Relaxed structures from a DFT study of WF6 adsorbed on θ-TaN(0001), with a full layer of NH in the places of the next N

They can include metastable forms and reference structures, such as a clean host or a free molecule. Learned potentials proposed many of the starting structures, and made any amorphous part.

A slab (F6H12N48Ta48W, net moment 0.2 μB), relaxed in r2SCAN+rVV10 with the first 36 atoms held:
115
Lattice="10.1499 0 0 -5.0749 8.79 0 0 0 32" pbc="T T F"
Ta 0 0 5
Ta 5.075 0 5
Ta 2.537 1.465 5
Ta 7.612 1.465 5
Ta 0 2.93 5
Ta 5.075 2.93 5
Ta -2.537 4.395 5
Ta 2.537 4.395 5
Ta 0 5.86 5
Ta 5.075 5.86 5
Ta -2.537 7.325 5
Ta 2.537 7.325 5
N 3.383 0 6.44
N 8.458 0 6.44
N 0.846 1.465 6.44
N 5.921 1.465 6.44
N -1.692 2.93 6.44
N 3.383 2.93 6.44
N 0.846 4.395 6.44
N 5.921 4.395 6.44
N -1.692 5.86 6.44
N 3.383 5.86 6.44
N -4.229 7.325 6.44
N 0.846 7.325 6.44
Ta 0 0 7.88
Ta 5.075 0 7.88
Ta 2.537 1.465 7.88
Ta 7.612 1.465 7.88
Ta 0 2.93 7.88
Ta 5.075 2.93 7.88
Ta -2.537 4.395 7.88
Ta 2.537 4.395 7.88
Ta 0 5.86 7.88
Ta 5.075 5.86 7.88
Ta -2.537 7.325 7.88
Ta 2.537 7.325 7.88
N 3.383 0 9.314
N 8.457 -0.001 9.314
N 0.846 1.464 9.315
N 5.92 1.464 9.314
N -1.692 2.93 9.314
N 3.383 2.929 9.314
N 0.846 4.396 9.314
N 5.92 4.395 9.315
N -1.691 5.86 9.314
N 3.383 5.86 9.314
N -4.229 7.324 9.314
N 0.846 7.325 9.316
Ta 5.072 -0.001 10.769
Ta 2.536 1.464 10.77
Ta 7.613 1.466 10.767
Ta 0.001 2.93 10.768
Ta 5.074 2.929 10.769
Ta -2.538 4.396 10.768
Ta 2.537 4.393 10.771
Ta 0 5.86 10.771
Ta 5.075 5.859 10.77
Ta -2.539 7.324 10.771
Ta 2.538 7.322 10.769
Ta 5.075 8.788 10.769
N 8.458 0.004 12.172
N 0.843 1.464 12.17
N 5.925 1.467 12.172
N 3.381 2.932 12.175
N 8.454 2.924 12.168
N 0.851 4.398 12.175
N 5.922 4.392 12.17
N -1.692 5.866 12.175
N 3.381 5.855 12.174
N -4.226 7.324 12.175
N 0.843 7.321 12.171
N -1.694 8.785 12.174
Ta 0.005 0.01 13.635
Ta 2.515 1.464 13.641
Ta 7.624 1.484 13.636
Ta 0.012 2.92 13.634
Ta 5.081 2.939 13.636
Ta 2.539 4.388 13.643
Ta 7.598 4.4 13.634
Ta 5.085 5.84 13.641
Ta 0.01 5.878 13.645
Ta -2.544 7.323 13.643
Ta 2.535 7.307 13.635
Ta -0.015 8.779 13.636
N 5.918 1.449 14.85
N 3.371 8.78 14.85
N 3.389 0.01 14.864
N 0.837 1.465 14.863
N -1.68 2.95 14.851
N 3.392 2.912 14.866
N 0.833 4.399 14.868
N 5.925 4.387 14.863
N -1.682 5.851 14.867
N 3.39 5.87 14.864
N 0.86 7.349 14.858
N 5.901 7.324 14.866
H 3.438 0.032 15.875
H 8.415 0.002 15.862
H 5.945 1.429 15.862
H 0.77 1.472 15.873
H 3.418 2.894 15.879
H 8.457 2.928 15.863
H 5.965 4.333 15.873
H 0.799 4.388 15.88
H -1.675 5.816 15.88
H 3.383 5.923 15.875
H 5.872 7.337 15.879
H 0.899 7.417 15.869
F 6.854 0.144 17.56
F 9.159 1.479 17.554
F 6.858 2.807 17.558
W 7.626 1.478 18.665
F 8.413 0.129 19.66
F 6.067 1.483 19.663
F 8.409 2.831 19.664

A slab (F6H12N48Ta48W, net moment 0.5 μB), relaxed in rev-vdW-DF2 with the first 36 atoms held:
115
Lattice="10.1844 0 0 -5.0922 8.8199 0 0 0 32.1088" pbc="T T F"
Ta 0 0 5.017
Ta 5.092 0 5.017
Ta 2.546 1.47 5.017
Ta 7.638 1.47 5.017
Ta 0 2.94 5.017
Ta 5.092 2.94 5.017
Ta -2.546 4.41 5.017
Ta 2.546 4.41 5.017
Ta 0 5.88 5.017
Ta 5.092 5.88 5.017
Ta -2.546 7.35 5.017
Ta 2.546 7.35 5.017
N 3.394 0 6.462
N 8.487 0 6.462
N 0.849 1.47 6.462
N 5.941 1.47 6.462
N -1.698 2.94 6.462
N 3.395 2.94 6.462
N 0.849 4.41 6.462
N 5.941 4.41 6.462
N -1.698 5.88 6.462
N 3.394 5.88 6.462
N -4.243 7.35 6.462
N 0.849 7.35 6.462
Ta 0 0 7.907
Ta 5.092 0 7.907
Ta 2.546 1.47 7.907
Ta 7.638 1.47 7.907
Ta 0 2.94 7.907
Ta 5.092 2.94 7.907
Ta -2.546 4.41 7.907
Ta 2.546 4.41 7.907
Ta 0 5.88 7.907
Ta 5.092 5.88 7.907
Ta -2.546 7.35 7.907
Ta 2.546 7.35 7.907
N 3.394 0 9.345
N 8.487 -0.001 9.344
N 0.849 1.47 9.345
N 5.94 1.47 9.344
N -1.697 2.94 9.344
N 3.394 2.94 9.345
N 0.849 4.41 9.345
N 5.941 4.41 9.345
N -1.697 5.88 9.345
N 3.395 5.879 9.345
N -4.243 7.349 9.345
N 0.848 7.35 9.345
Ta 2.545 1.469 10.807
Ta 7.638 1.469 10.804
Ta 0 2.94 10.806
Ta 5.091 2.939 10.806
Ta -2.546 4.41 10.806
Ta 2.546 4.409 10.807
Ta 0 5.879 10.807
Ta 5.092 5.878 10.807
Ta -2.547 7.349 10.807
Ta 2.546 7.348 10.806
Ta -0.001 8.819 10.806
Ta 5.092 8.818 10.806
N 3.394 0 12.215
N 8.487 0 12.212
N 0.847 1.47 12.214
N 5.941 1.47 12.212
N -1.698 2.94 12.212
N 3.394 2.939 12.215
N 0.849 4.411 12.215
N 5.941 4.409 12.214
N -1.696 5.88 12.215
N 3.396 5.879 12.215
N -4.244 7.349 12.215
N 0.849 7.351 12.214
Ta 5.09 -0.001 13.68
Ta 2.542 1.469 13.686
Ta 7.638 1.469 13.676
Ta 0 2.941 13.68
Ta 5.09 2.939 13.68
Ta -2.546 4.41 13.68
Ta 2.545 4.409 13.685
Ta 0.001 5.882 13.686
Ta 5.093 5.876 13.686
Ta -2.547 7.349 13.685
Ta 2.546 7.348 13.68
Ta 5.092 8.817 13.68
N 3.396 0.002 14.92
N 8.487 0.002 14.907
N 0.844 1.471 14.917
N 5.942 1.471 14.907
N -1.697 2.941 14.908
N 3.396 2.94 14.92
N 0.848 4.412 14.92
N 5.944 4.406 14.917
N -1.696 5.881 14.92
N 3.396 5.882 14.92
N -4.244 7.351 14.92
N 0.852 7.356 14.917
H 3.412 0.009 15.941
H 8.477 0.027 15.929
H 0.797 1.475 15.938
H 5.97 1.475 15.929
H 3.412 2.941 15.942
H 8.476 2.921 15.929
H 0.841 4.405 15.942
H 5.971 4.367 15.938
H -1.698 5.871 15.942
H 3.394 5.899 15.941
H -4.251 7.366 15.942
H 0.879 7.402 15.938
F 6.88 0.151 17.734
F 9.164 1.471 17.73
F 6.879 2.789 17.731
W 7.642 1.472 18.866
F 8.417 0.133 19.908
F 6.095 1.473 19.908
F 8.416 2.814 19.904

A slab (F6H12N48Ta48W, net moment 0.6 μB), relaxed in vdW-DF2 with the first 36 atoms held:
115
Lattice="10.427 0 0 -5.2135 9.03 0 0 0 32.8736" pbc="T T F"
Ta 0 0 5.137
Ta 5.214 0 5.137
Ta 2.606 1.505 5.137
Ta 7.82 1.505 5.137
Ta 0 3.01 5.137
Ta 5.214 3.01 5.137
Ta -2.606 4.515 5.137
Ta 2.606 4.515 5.137
Ta 0 6.02 5.137
Ta 5.213 6.02 5.137
Ta -2.606 7.525 5.137
Ta 2.606 7.525 5.137
N 3.475 0 6.616
N 8.689 0 6.616
N 0.869 1.505 6.616
N 6.083 1.505 6.616
N -1.738 3.01 6.616
N 3.475 3.01 6.616
N 0.869 4.515 6.616
N 6.083 4.515 6.616
N -1.738 6.02 6.616
N 3.475 6.02 6.616
N -4.345 7.525 6.616
N 0.869 7.525 6.616
Ta 0 0 8.095
Ta 5.214 0 8.095
Ta 2.606 1.505 8.095
Ta 7.82 1.505 8.095
Ta 0 3.01 8.095
Ta 5.214 3.01 8.095
Ta -2.606 4.515 8.095
Ta 2.606 4.515 8.095
Ta 0 6.02 8.095
Ta 5.213 6.02 8.095
Ta -2.606 7.525 8.095
Ta 2.606 7.525 8.095
N 3.475 -0.001 9.566
N 0.869 1.504 9.566
N 6.081 1.504 9.565
N -1.738 3.01 9.565
N 3.475 3.009 9.566
N 0.869 4.515 9.566
N 6.082 4.514 9.566
N -1.738 6.02 9.566
N 3.476 6.019 9.566
N -4.345 7.524 9.566
N 0.868 7.524 9.566
N 3.475 9.029 9.565
Ta 2.606 1.504 11.066
Ta 7.82 1.504 11.062
Ta 0 3.009 11.064
Ta 5.212 3.009 11.064
Ta -2.607 4.515 11.064
Ta 2.606 4.514 11.066
Ta 0 6.019 11.066
Ta 5.213 6.018 11.066
Ta -2.607 7.524 11.066
Ta 2.606 7.523 11.064
Ta -0.001 9.029 11.064
Ta 5.213 9.028 11.064
N 3.474 0 12.506
N 0.867 1.504 12.505
N 6.082 1.504 12.502
N -1.738 3.009 12.502
N 3.474 3.008 12.506
N 0.868 4.516 12.506
N 6.083 4.513 12.505
N -1.737 6.02 12.506
N 3.476 6.019 12.506
N 0.869 7.525 12.505
N 6.082 7.523 12.506
N 3.475 9.029 12.502
Ta 2.601 1.503 14.015
Ta 7.82 1.504 14.003
Ta 0.001 3.011 14.008
Ta 5.21 3.008 14.008
Ta -2.606 4.516 14.008
Ta 2.606 4.513 14.014
Ta 0.002 6.022 14.015
Ta 5.215 6.014 14.015
Ta -2.608 7.523 14.014
Ta 2.607 7.521 14.008
Ta -0.004 9.028 14.008
Ta 5.214 9.026 14.008
N 8.688 0.001 15.24
N 6.084 1.505 15.24
N -1.738 3.01 15.24
N 3.477 0.002 15.257
N 0.861 1.505 15.253
N 3.476 3.009 15.257
N 0.868 4.516 15.257
N 6.086 4.508 15.254
N -1.736 6.019 15.257
N 3.477 6.022 15.257
N 0.873 7.532 15.253
N 6.081 7.525 15.257
H 3.493 0.007 16.274
H 8.674 0.024 16.256
H 0.809 1.507 16.27
H 6.112 1.504 16.257
H 3.493 3.008 16.274
H 8.677 2.989 16.256
H 0.859 4.506 16.274
H 6.115 4.464 16.27
H -1.74 6.007 16.274
H 3.473 6.039 16.274
H 6.072 7.539 16.274
H 0.901 7.58 16.27
F 7.054 0.168 18.037
F 9.38 1.513 18.04
F 7.055 2.854 18.042
W 7.83 1.509 19.198
F 8.618 0.141 20.246
F 6.254 1.505 20.25
F 8.618 2.871 20.255
